Relaxed structures from a DFT study of (CH3)3CNH adsorbed on Al-terminated Al3Ta(110)

They can include metastable forms and reference structures, such as a clean host or a free molecule. Learned potentials proposed many of the starting structures, and made any amorphous part.

A slab (Al66C4H10NTa18), relaxed in rev-vdW-DF2 with the first 48 atoms held:
99
Lattice="10.8783 0 0 -2.7196 12.8247 0 0 0 25" pbc="T T F"
Al 1.36 2.138 6
Al 4.079 2.138 6
Al 6.799 2.138 6
Al 9.518 2.138 6
Al -1.36 6.412 6
Al 1.36 6.412 6
Al 4.079 6.412 6
Al 6.799 6.412 6
Al -1.36 10.687 6
Al 1.36 10.687 6
Al 4.079 10.687 6
Al 6.799 10.687 6
Al 0 0 7.36
Ta 2.72 0 7.36
Al 5.439 0 7.36
Ta 8.159 0 7.36
Ta 0 4.275 7.36
Al 2.72 4.275 7.36
Ta 5.439 4.275 7.36
Al 8.159 4.275 7.36
Al 0 8.55 7.36
Ta 2.72 8.55 7.36
Al 5.439 8.55 7.36
Ta 8.159 8.55 7.36
Al 1.36 2.138 8.72
Al 4.079 2.138 8.72
Al 6.799 2.138 8.72
Al 9.518 2.138 8.72
Al -1.36 6.412 8.72
Al 1.36 6.412 8.72
Al 4.079 6.412 8.72
Al 6.799 6.412 8.72
Al -1.36 10.687 8.72
Al 1.36 10.687 8.72
Al 4.079 10.687 8.72
Al 6.799 10.687 8.72
Ta 0 0 10.079
Al 2.72 0 10.079
Ta 5.439 0 10.079
Al 8.159 0 10.079
Al 0 4.275 10.079
Ta 2.72 4.275 10.079
Al 5.439 4.275 10.079
Ta 8.159 4.275 10.079
Ta 0 8.55 10.079
Al 2.72 8.55 10.079
Ta 5.439 8.55 10.079
Al 8.159 8.55 10.079
Al 1.359 2.137 11.41
Al 4.076 2.141 11.408
Al 6.801 2.141 11.408
Al 9.519 2.137 11.411
Al 1.365 6.414 11.418
Al 4.086 6.411 11.438
Al 6.792 6.413 11.439
Al 9.513 6.415 11.418
Al -1.358 10.689 11.414
Al 1.358 10.69 11.412
Al 4.078 10.688 11.408
Al 6.801 10.688 11.407
Ta 5.44 4.261 12.724
Ta 2.717 0 12.789
Ta -0.002 4.269 12.791
Ta 2.72 8.549 12.79
Ta 8.158 8.549 12.79
Ta 5.443 12.817 12.796
Al 5.439 8.54 12.938
Al 0.003 0.002 12.998
Al 5.436 0.005 13.003
Al 2.732 4.298 13.02
Al 8.146 4.296 13.02
Al 0 8.549 13.001
Al 1.368 2.142 14.046
Al 9.512 2.139 14.046
Al 4.089 2.154 14.041
Al 6.787 2.152 14.042
Al -1.358 10.684 14.049
Al 1.362 10.682 14.048
Al 4.072 10.687 14.04
Al 6.803 10.688 14.04
Al -1.352 6.426 14.059
Al 1.351 6.425 14.059
Al 4.075 6.425 14.171
Al 6.804 6.424 14.171
N 5.44 6.271 15.637
H 5.437 5.247 15.781
H 6.387 8.742 16.343
H 4.601 8.784 16.323
C 5.48 8.416 16.876
C 5.44 6.897 17.007
H 7.599 6.706 17.237
H 3.271 6.816 17.196
C 4.164 6.463 17.736
H 6.678 5.301 17.84
H 4.108 5.365 17.813
C 6.68 6.4 17.761
H 5.479 8.882 17.873
H 6.71 6.816 18.779
H 4.136 6.878 18.755

A slab (Al66C4H10NTa18), relaxed in rev-vdW-DF2 with the first 48 atoms held:
99
Lattice="10.8783 0 0 -2.7196 12.8247 0 0 0 25" pbc="T T F"
Al 1.36 2.138 6
Al 4.079 2.138 6
Al 6.799 2.138 6
Al 9.518 2.138 6
Al -1.36 6.412 6
Al 1.36 6.412 6
Al 4.079 6.412 6
Al 6.799 6.412 6
Al -1.36 10.687 6
Al 1.36 10.687 6
Al 4.079 10.687 6
Al 6.799 10.687 6
Al 0 0 7.36
Ta 2.72 0 7.36
Al 5.439 0 7.36
Ta 8.159 0 7.36
Ta 0 4.275 7.36
Al 2.72 4.275 7.36
Ta 5.439 4.275 7.36
Al 8.159 4.275 7.36
Al 0 8.55 7.36
Ta 2.72 8.55 7.36
Al 5.439 8.55 7.36
Ta 8.159 8.55 7.36
Al 1.36 2.138 8.72
Al 4.079 2.138 8.72
Al 6.799 2.138 8.72
Al 9.518 2.138 8.72
Al -1.36 6.412 8.72
Al 1.36 6.412 8.72
Al 4.079 6.412 8.72
Al 6.799 6.412 8.72
Al -1.36 10.687 8.72
Al 1.36 10.687 8.72
Al 4.079 10.687 8.72
Al 6.799 10.687 8.72
Ta 0 0 10.079
Al 2.72 0 10.079
Ta 5.439 0 10.079
Al 8.159 0 10.079
Al 0 4.275 10.079
Ta 2.72 4.275 10.079
Al 5.439 4.275 10.079
Ta 8.159 4.275 10.079
Ta 0 8.55 10.079
Al 2.72 8.55 10.079
Ta 5.439 8.55 10.079
Al 8.159 8.55 10.079
Al 1.365 2.136 11.419
Al 4.086 2.134 11.441
Al 6.792 2.136 11.44
Al 9.513 2.136 11.42
Al -1.359 6.412 11.411
Al 1.36 6.414 11.413
Al 4.077 6.41 11.41
Al 6.801 6.408 11.409
Al -1.363 10.686 11.412
Al 1.355 10.686 11.411
Al 4.083 10.686 11.412
Al 6.802 10.686 11.41
Ta 5.438 4.281 12.746
Ta 2.713 0.001 12.778
Ta 8.163 0.003 12.778
Ta 0.002 4.282 12.796
Ta 2.716 8.564 12.796
Ta 8.161 8.551 12.786
Al 2.72 12.823 12.888
Al -0.001 0.003 12.999
Al 2.731 4.26 13.033
Al 8.147 4.258 13.031
Al -0.002 8.555 13
Al 5.44 8.557 13.001
Al 1.367 6.415 14.049
Al 4.09 6.413 14.04
Al 6.788 6.41 14.038
Al 9.51 6.411 14.048
Al -1.364 10.694 14.046
Al 6.797 10.695 14.045
Al 1.354 2.119 14.062
Al 9.524 2.119 14.062
Al 1.356 10.702 14.058
Al 4.085 10.703 14.057
Al 4.079 2.118 14.171
Al 6.795 2.123 14.172
N 5.437 1.715 15.59
H 5.444 0.688 15.699
H 4.433 4.133 16.444
H 6.204 4.224 16.413
C 5.427 2.268 16.991
C 5.348 3.791 16.953
H 3.274 2.005 17.221
H 7.6 2.236 17.178
H 4.236 0.595 17.736
H 6.805 0.727 17.697
C 4.206 1.697 17.722
C 6.716 1.825 17.693
H 5.345 4.19 17.979
H 6.733 2.176 18.736
H 4.173 2.052 18.762

A slab (Al66C4H10NTa18), relaxed in rev-vdW-DF2 with the first 48 atoms held:
99
Lattice="10.8783 0 0 -2.7196 12.8247 0 0 0 25" pbc="T T F"
Al 1.36 2.138 6
Al 4.079 2.138 6
Al 6.799 2.138 6
Al 9.518 2.138 6
Al -1.36 6.412 6
Al 1.36 6.412 6
Al 4.079 6.412 6
Al 6.799 6.412 6
Al -1.36 10.687 6
Al 1.36 10.687 6
Al 4.079 10.687 6
Al 6.799 10.687 6
Al 0 0 7.36
Ta 2.72 0 7.36
Al 5.439 0 7.36
Ta 8.159 0 7.36
Ta 0 4.275 7.36
Al 2.72 4.275 7.36
Ta 5.439 4.275 7.36
Al 8.159 4.275 7.36
Al 0 8.55 7.36
Ta 2.72 8.55 7.36
Al 5.439 8.55 7.36
Ta 8.159 8.55 7.36
Al 1.36 2.138 8.72
Al 4.079 2.138 8.72
Al 6.799 2.138 8.72
Al 9.518 2.138 8.72
Al -1.36 6.412 8.72
Al 1.36 6.412 8.72
Al 4.079 6.412 8.72
Al 6.799 6.412 8.72
Al -1.36 10.687 8.72
Al 1.36 10.687 8.72
Al 4.079 10.687 8.72
Al 6.799 10.687 8.72
Ta 0 0 10.079
Al 2.72 0 10.079
Ta 5.439 0 10.079
Al 8.159 0 10.079
Al 0 4.275 10.079
Ta 2.72 4.275 10.079
Al 5.439 4.275 10.079
Ta 8.159 4.275 10.079
Ta 0 8.55 10.079
Al 2.72 8.55 10.079
Ta 5.439 8.55 10.079
Al 8.159 8.55 10.079
Al 1.355 2.136 11.412
Al 4.083 2.136 11.412
Al 6.802 2.136 11.41
Al 9.515 2.136 11.412
Al -1.355 6.411 11.418
Al 1.366 6.409 11.441
Al 4.073 6.41 11.44
Al 6.794 6.411 11.42
Al -1.36 10.689 11.413
Al 1.357 10.684 11.41
Al 4.082 10.683 11.409
Al 6.8 10.687 11.411
Ta 2.718 8.556 12.747
Ta 2.716 0.014 12.796
Ta 8.161 0.001 12.786
Ta -0.005 4.276 12.778
Ta 5.444 4.277 12.777
Ta 8.161 8.557 12.796
Al 2.72 4.272 12.888
Al -0.002 0.006 13
Al 5.44 0.007 13.001
Al 8.158 4.278 12.999
Al 0.011 8.536 13.032
Al 5.428 8.533 13.031
Al 6.798 2.145 14.045
Al 9.515 2.144 14.046
Al -1.352 10.691 14.049
Al 1.371 10.688 14.041
Al 4.069 10.684 14.038
Al 6.791 10.686 14.048
Al 1.356 2.152 14.058
Al 4.085 2.153 14.056
Al 6.806 6.394 14.063
Al 9.513 6.394 14.062
Al 1.362 6.396 14.172
Al 4.079 6.394 14.172
N 2.721 5.985 15.589
H 2.716 4.957 15.693
H 3.683 8.417 16.449
H 1.911 8.476 16.424
C 2.726 6.532 16.992
C 2.776 8.057 16.959
H 4.884 6.307 17.214
H 0.554 6.458 17.185
H 3.949 4.879 17.727
H 1.379 4.963 17.695
C 3.959 5.98 17.716
C 1.447 6.062 17.695
H 2.776 8.452 17.986
H 1.428 6.407 18.74
H 3.989 6.333 18.758

A slab (Al66C4H10NTa18), relaxed in rev-vdW-DF2 with the first 48 atoms held:
99
Lattice="10.8783 0 0 -2.7196 12.8247 0 0 0 25" pbc="T T F"
Al 1.36 2.138 6
Al 4.079 2.138 6
Al 6.799 2.138 6
Al 9.518 2.138 6
Al -1.36 6.412 6
Al 1.36 6.412 6
Al 4.079 6.412 6
Al 6.799 6.412 6
Al -1.36 10.687 6
Al 1.36 10.687 6
Al 4.079 10.687 6
Al 6.799 10.687 6
Al 0 0 7.36
Ta 2.72 0 7.36
Al 5.439 0 7.36
Ta 8.159 0 7.36
Ta 0 4.275 7.36
Al 2.72 4.275 7.36
Ta 5.439 4.275 7.36
Al 8.159 4.275 7.36
Al 0 8.55 7.36
Ta 2.72 8.55 7.36
Al 5.439 8.55 7.36
Ta 8.159 8.55 7.36
Al 1.36 2.138 8.72
Al 4.079 2.138 8.72
Al 6.799 2.138 8.72
Al 9.518 2.138 8.72
Al -1.36 6.412 8.72
Al 1.36 6.412 8.72
Al 4.079 6.412 8.72
Al 6.799 6.412 8.72
Al -1.36 10.687 8.72
Al 1.36 10.687 8.72
Al 4.079 10.687 8.72
Al 6.799 10.687 8.72
Ta 0 0 10.079
Al 2.72 0 10.079
Ta 5.439 0 10.079
Al 8.159 0 10.079
Al 0 4.275 10.079
Ta 2.72 4.275 10.079
Al 5.439 4.275 10.079
Ta 8.159 4.275 10.079
Ta 0 8.55 10.079
Al 2.72 8.55 10.079
Ta 5.439 8.55 10.079
Al 8.159 8.55 10.079
Al 1.365 2.139 11.411
Al 4.083 2.139 11.412
Al 6.796 2.139 11.41
Al 9.515 2.139 11.412
Al -1.358 6.415 11.41
Al 1.36 6.411 11.413
Al 4.078 6.412 11.411
Al 6.796 6.416 11.409
Al -1.366 10.691 11.441
Al 1.355 10.689 11.419
Al 4.084 10.688 11.419
Al 6.806 10.689 11.44
Ta 8.159 8.543 12.746
Ta 2.726 0 12.777
Ta 0.004 4.261 12.796
Ta 5.437 4.274 12.786
Ta 2.717 8.543 12.796
Ta 5.435 12.822 12.779
Al 0 0.003 12.888
Al 2.721 4.27 13
Al 8.158 4.268 13.001
Al -0.012 8.566 13.033
Al 5.45 8.565 13.03
Al 2.721 12.822 12.999
Al 4.083 2.131 14.046
Al 6.8 2.13 14.045
Al 1.352 6.41 14.049
Al 4.087 6.413 14.048
Al 6.81 6.415 14.038
Al 9.508 6.412 14.04
Al 1.364 2.124 14.058
Al 9.513 2.122 14.057
Al 1.366 10.706 14.063
Al 4.073 10.706 14.062
Al -1.359 10.71 14.171
Al 6.803 10.699 14.171
N 8.161 11.11 15.588
H 8.142 12.137 15.697
H 7.558 8.551 16.389
H -1.561 8.767 16.47
C 8.365 9.042 16.953
C 8.177 10.556 16.989
H 6.005 10.425 17.136
H -0.579 10.981 17.257
C 6.845 10.904 17.665
C -1.54 11.212 17.744
H 6.674 11.992 17.66
H -1.654 12.307 17.768
H 8.369 8.642 17.978
H 6.835 10.558 18.709
H -1.497 10.85 18.783
